Relaxed structures: P63mc BeO(11-20) on P3121 BeF2(10-11)

3 cells of BeO(11-20) on 2 of BeF2(10-11), with [1-100] along [1-210]; the film is strained by −0.9% and −1.2% in the plane and +0.6% along its normal. The learned potential PET-MAD placed the film on the substrate, for up to three pairs of terminations. DFT then relaxed up to 6 Å on each side of the interface, with the rest of the substrate held and the rest of the film rigid, and the same atoms of each slab alone.

The interface (108 Be, 72 F and 72 O atoms), relaxed in r2SCAN+rVV10:
252
Lattice="4.6128 0 0 0 12.946 0 0 0 48" pbc="T T F"
F 1.214 1.566 6.925
F 3.52 8.039 6.925
F 4.049 3.282 7.693
F 1.743 9.755 7.693
Be 0.357 2.03 7.976
F 2.042 4.867 7.974
Be 2.663 8.503 7.976
F 4.348 11.34 7.974
Be 1.129 6.015 8.247
Be 3.436 12.488 8.247
F 4.317 5.681 8.421
F 2.011 12.154 8.421
F 3.897 0.902 8.478
Be 3.434 4.388 8.501
F 1.59 7.375 8.478
Be 1.127 10.861 8.501
F 1.096 2.358 9.35
F 3.402 8.831 9.35
F 3.333 4.051 10.01
F 1.026 10.524 10.01
Be 1.071 1.998 10.831
Be 3.378 8.471 10.831
F 1.613 5.654 10.86
F 3.92 12.127 10.86
F 1.964 0.749 11.108
F 4.27 7.222 11.108
Be 2.484 4.405 11.245
Be 0.178 10.878 11.245
F 4.269 1.658 11.348
F 1.962 8.131 11.348
Be 3.38 0.438 11.624
F 1.569 3.231 11.63
Be 1.074 6.911 11.624
F 3.876 9.704 11.63
F 3.389 4.709 12.455
F 1.082 11.182 12.455
F 3.389 0.124 13.139
F 1.082 6.597 13.139
F 1.605 1.631 14.032
Be 3.361 4.422 13.978
F 3.911 8.104 14.032
Be 1.055 10.895 13.978
F 4.232 3.175 14.277
F 1.926 9.648 14.277
Be 2.503 0.413 14.368
Be 0.197 6.886 14.368
F 1.926 4.124 14.459
F 4.232 10.597 14.459
F 3.911 5.668 14.705
F 1.605 12.14 14.705
Be 1.055 2.876 14.758
Be 3.361 9.349 14.758
F 3.389 0.702 15.598
F 1.082 7.175 15.598
F 1.082 2.589 16.282
F 3.389 9.062 16.282
Be 3.361 0.415 17.122
Be 1.055 6.888 17.122
F 3.911 4.096 17.175
F 1.605 10.569 17.175
F 1.926 5.64 17.421
F 4.232 12.113 17.421
Be 0.197 2.878 17.512
Be 2.503 9.351 17.512
F 1.926 0.116 17.602
F 4.232 6.589 17.602
F 3.911 1.66 17.848
F 1.605 8.133 17.848
Be 3.361 5.342 17.901
Be 1.055 11.815 17.901
F 1.082 3.167 18.741
F 3.389 9.64 18.741
F 3.389 5.054 19.425
F 1.082 11.528 19.425
F 3.848 0.034 20.193
Be 1.062 2.841 20.253
F 1.546 6.51 20.257
Be 3.354 9.312 20.256
F 1.941 1.609 20.516
F 4.233 8.079 20.526
Be 2.481 5.348 20.639
Be 0.149 11.813 20.623
F 4.254 2.51 20.758
F 1.93 8.988 20.754
Be 3.357 1.253 21.008
F 1.622 4.086 21.019
Be 1.034 7.744 21.044
F 3.908 10.559 21.005
F 3.317 5.742 21.874
F 0.929 12.212 21.886
F 3.38 0.842 22.485
F 1.038 7.382 22.539
F 1.622 2.348 23.313
F 4.275 4.012 23.33
F 3.764 8.765 23.336
F 1.99 10.529 23.299
Be 3.398 5.301 23.368
Be 1.073 11.784 23.377
Be 1.068 3.667 23.601
Be 3.34 10.119 23.728
Be 2.664 1.242 23.836
F 1.965 4.841 23.783
Be 0.237 7.722 23.865
F 4.321 11.231 23.933
F 1.705 12.944 24.144
F 4.035 6.41 24.21
F 3.721 1.833 24.728
F 1.136 8.396 24.827
Be 3.246 2.444 26.239
O 3.331 4.015 26.229
O 3.315 8.346 26.234
Be 1.838 8.921 26.24
O 1.815 10.5 26.221
O 1.768 1.864 26.252
O 1.807 6.16 26.281
O 3.3 12.644 26.315
Be 3.172 6.843 26.438
Be 1.922 0.363 26.472
Be 1.99 4.678 26.518
Be 3.146 11.163 26.537
Be 1.005 2.4 27.541
Be 4.113 4.549 27.535
Be 1 6.73 27.548
Be 4.09 8.87 27.532
Be 1.009 11.022 27.538
Be 4.106 0.264 27.567
O 4.078 1.887 27.56
O 1.033 4.037 27.587
O 4.083 6.196 27.572
O 1.02 8.358 27.558
O 4.092 10.506 27.594
O 1.018 12.663 27.592
O 1.772 1.877 28.938
Be 3.319 2.404 28.925
O 3.333 4.042 28.932
O 1.772 6.196 28.944
O 3.329 8.349 28.932
Be 1.782 8.872 28.924
O 1.779 10.511 28.932
Be 1.786 0.246 28.969
Be 1.788 4.562 28.971
Be 3.319 6.718 28.956
Be 3.324 11.033 28.976
O 3.331 12.668 28.956
Be 4.088 0.247 30.297
O 4.081 1.879 30.287
Be 1.013 2.397 30.286
O 1.019 4.032 30.294
Be 4.088 4.555 30.289
O 4.083 6.191 30.293
Be 1.014 6.719 30.29
O 1.02 8.351 30.284
Be 4.087 8.866 30.285
O 4.085 10.502 30.298
Be 1.016 11.026 30.288
O 1.017 12.661 30.297
Be 1.781 0.241 31.643
O 1.773 1.873 31.642
Be 3.319 2.398 31.643
O 3.323 4.03 31.643
Be 1.781 4.556 31.643
O 1.773 6.188 31.642
Be 3.319 6.713 31.643
O 3.323 8.345 31.643
Be 1.781 8.871 31.643
O 1.773 10.504 31.642
Be 3.319 11.028 31.643
O 3.323 12.661 31.643
Be 4.088 0.241 32.995
O 4.079 1.873 32.995
Be 1.012 2.398 32.995
O 1.017 4.03 32.995
Be 4.088 4.556 32.995
O 4.079 6.188 32.995
Be 1.012 6.713 32.995
O 1.017 8.345 32.995
Be 4.088 8.871 32.995
O 4.079 10.504 32.995
Be 1.012 11.028 32.995
O 1.017 12.661 32.995
Be 1.781 0.241 34.348
O 1.773 1.873 34.347
Be 3.319 2.398 34.348
O 3.323 4.03 34.348
Be 1.781 4.556 34.348
O 1.773 6.188 34.347
Be 3.319 6.713 34.348
O 3.323 8.345 34.348
Be 1.781 8.871 34.348
O 1.773 10.504 34.347
Be 3.319 11.028 34.348
O 3.323 12.661 34.348
Be 4.088 0.241 35.7
O 4.079 1.873 35.7
Be 1.012 2.398 35.7
O 1.017 4.03 35.7
Be 4.088 4.556 35.7
O 4.079 6.188 35.7
Be 1.012 6.713 35.7
O 1.017 8.345 35.7
Be 4.088 8.871 35.7
O 4.079 10.504 35.7
Be 1.012 11.028 35.7
O 1.017 12.661 35.7
Be 1.781 0.241 37.053
O 1.773 1.873 37.053
Be 3.319 2.398 37.053
O 3.323 4.03 37.053
Be 1.781 4.556 37.053
O 1.773 6.188 37.053
Be 3.319 6.713 37.053
O 3.323 8.345 37.053
Be 1.781 8.871 37.053
O 1.773 10.504 37.053
Be 3.319 11.028 37.053
O 3.323 12.661 37.053
Be 4.091 0.242 38.382
O 4.075 1.873 38.398
Be 1.006 2.4 38.382
O 1.022 4.032 38.398
Be 4.091 4.558 38.382
O 4.075 6.189 38.398
Be 1.006 6.716 38.382
O 1.022 8.347 38.398
Be 4.091 8.873 38.382
O 4.075 10.504 38.398
Be 1.006 11.031 38.382
O 1.022 12.662 38.398
Be 1.795 0.235 39.791
O 1.769 1.869 39.757
Be 3.301 2.393 39.791
O 3.327 4.026 39.757
Be 1.795 4.551 39.791
O 1.769 6.184 39.757
Be 3.301 6.708 39.791
O 3.327 8.341 39.757
Be 1.795 8.866 39.791
O 1.769 10.499 39.757
Be 3.301 11.023 39.791
O 3.327 12.656 39.757
Be 4.249 0.342 40.89
Be 0.849 2.5 40.892
Be 4.249 4.657 40.89
Be 0.849 6.816 40.892
Be 4.249 8.973 40.89
Be 0.849 11.131 40.892
O 4.093 1.84 41.073
O 1.004 3.998 41.075
O 4.093 6.155 41.073
O 1.004 8.313 41.075
O 4.093 10.47 41.073
O 1.004 12.628 41.075

The strained slab of P63mc BeO(11-20) alone (72 Be and 72 O atoms), relaxed in r2SCAN+rVV10:
144
Lattice="4.6128 0 0 0 12.946 0 0 0 28" pbc="T T F"
O 1.77 1.822 6.588
O 3.287 3.98 6.588
O 1.77 6.138 6.588
O 3.287 8.295 6.588
O 1.77 10.453 6.588
O 3.287 12.611 6.588
Be 1.918 0.325 6.764
Be 3.138 2.483 6.765
Be 1.918 4.641 6.764
Be 3.138 6.798 6.765
Be 1.918 8.956 6.764
Be 3.138 11.114 6.765
Be 4.08 0.214 7.866
O 4.056 1.85 7.904
Be 0.976 2.372 7.865
O 1 4.008 7.904
Be 4.08 4.529 7.866
O 4.056 6.165 7.904
Be 0.976 6.687 7.866
O 1 8.323 7.904
Be 4.08 8.844 7.866
O 4.056 10.48 7.904
Be 0.976 11.002 7.866
O 1 12.638 7.904
Be 1.762 0.218 9.282
O 1.748 1.852 9.267
Be 3.294 2.376 9.282
O 3.308 4.01 9.267
Be 1.762 4.533 9.282
O 1.748 6.168 9.267
Be 3.294 6.691 9.282
O 3.308 8.325 9.267
Be 1.762 8.849 9.282
O 1.748 10.483 9.267
Be 3.294 11.006 9.282
O 3.308 12.641 9.267
Be 4.065 0.216 10.614
O 4.061 1.85 10.618
Be 0.991 2.374 10.614
O 0.996 4.008 10.618
Be 4.065 4.532 10.614
O 4.061 6.166 10.618
Be 0.991 6.69 10.614
O 0.996 8.324 10.619
Be 4.065 8.847 10.614
O 4.061 10.481 10.618
Be 0.991 11.005 10.614
O 0.996 12.639 10.618
Be 1.761 0.219 11.966
O 1.752 1.851 11.966
Be 3.298 2.376 11.966
O 3.302 4.008 11.966
Be 1.761 4.534 11.966
O 1.752 6.166 11.966
Be 3.298 6.691 11.966
O 3.302 8.323 11.966
Be 1.761 8.849 11.966
O 1.752 10.482 11.966
Be 3.298 11.007 11.966
O 3.302 12.639 11.966
Be 4.067 0.219 13.319
O 4.059 1.851 13.319
Be 0.992 2.376 13.319
O 0.996 4.008 13.319
Be 4.067 4.534 13.319
O 4.059 6.166 13.319
Be 0.992 6.691 13.319
O 0.996 8.323 13.319
Be 4.067 8.849 13.319
O 4.059 10.482 13.319
Be 0.992 11.007 13.319
O 0.996 12.639 13.319
Be 1.761 0.219 14.671
O 1.752 1.851 14.671
Be 3.298 2.376 14.671
O 3.302 4.008 14.671
Be 1.761 4.534 14.671
O 1.752 6.166 14.671
Be 3.298 6.691 14.671
O 3.302 8.323 14.671
Be 1.761 8.849 14.671
O 1.752 10.482 14.671
Be 3.298 11.007 14.671
O 3.302 12.639 14.671
Be 4.067 0.219 16.024
O 4.059 1.851 16.024
Be 0.992 2.376 16.024
O 0.996 4.008 16.024
Be 4.067 4.534 16.024
O 4.059 6.166 16.024
Be 0.992 6.691 16.024
O 0.996 8.323 16.024
Be 4.067 8.849 16.024
O 4.059 10.482 16.024
Be 0.992 11.007 16.024
O 0.996 12.639 16.024
Be 1.761 0.219 17.376
O 1.752 1.851 17.376
Be 3.298 2.376 17.376
O 3.302 4.008 17.376
Be 1.761 4.534 17.376
O 1.752 6.166 17.376
Be 3.298 6.691 17.376
O 3.302 8.323 17.376
Be 1.761 8.849 17.376
O 1.752 10.482 17.376
Be 3.298 11.007 17.376
O 3.302 12.639 17.376
Be 4.07 0.22 18.705
O 4.055 1.851 18.721
Be 0.986 2.378 18.705
O 1.001 4.01 18.722
Be 4.07 4.536 18.705
O 4.055 6.167 18.721
Be 0.986 6.694 18.705
O 1.001 8.325 18.722
Be 4.07 8.851 18.705
O 4.055 10.482 18.721
Be 0.986 11.009 18.705
O 1.001 12.64 18.722
Be 1.774 0.213 20.114
O 1.748 1.847 20.081
Be 3.281 2.371 20.114
O 3.306 4.004 20.08
Be 1.774 4.529 20.114
O 1.748 6.162 20.081
Be 3.281 6.686 20.114
O 3.306 8.319 20.08
Be 1.774 8.844 20.114
O 1.748 10.477 20.081
Be 3.281 11.001 20.114
O 3.306 12.634 20.08
Be 4.228 0.32 21.213
Be 0.829 2.478 21.215
Be 4.228 4.636 21.213
Be 0.829 6.794 21.215
Be 4.228 8.951 21.213
Be 0.829 11.109 21.215
O 4.073 1.818 21.397
O 0.984 3.976 21.399
O 4.073 6.133 21.397
O 0.984 8.291 21.399
O 4.073 10.449 21.397
O 0.984 12.607 21.399
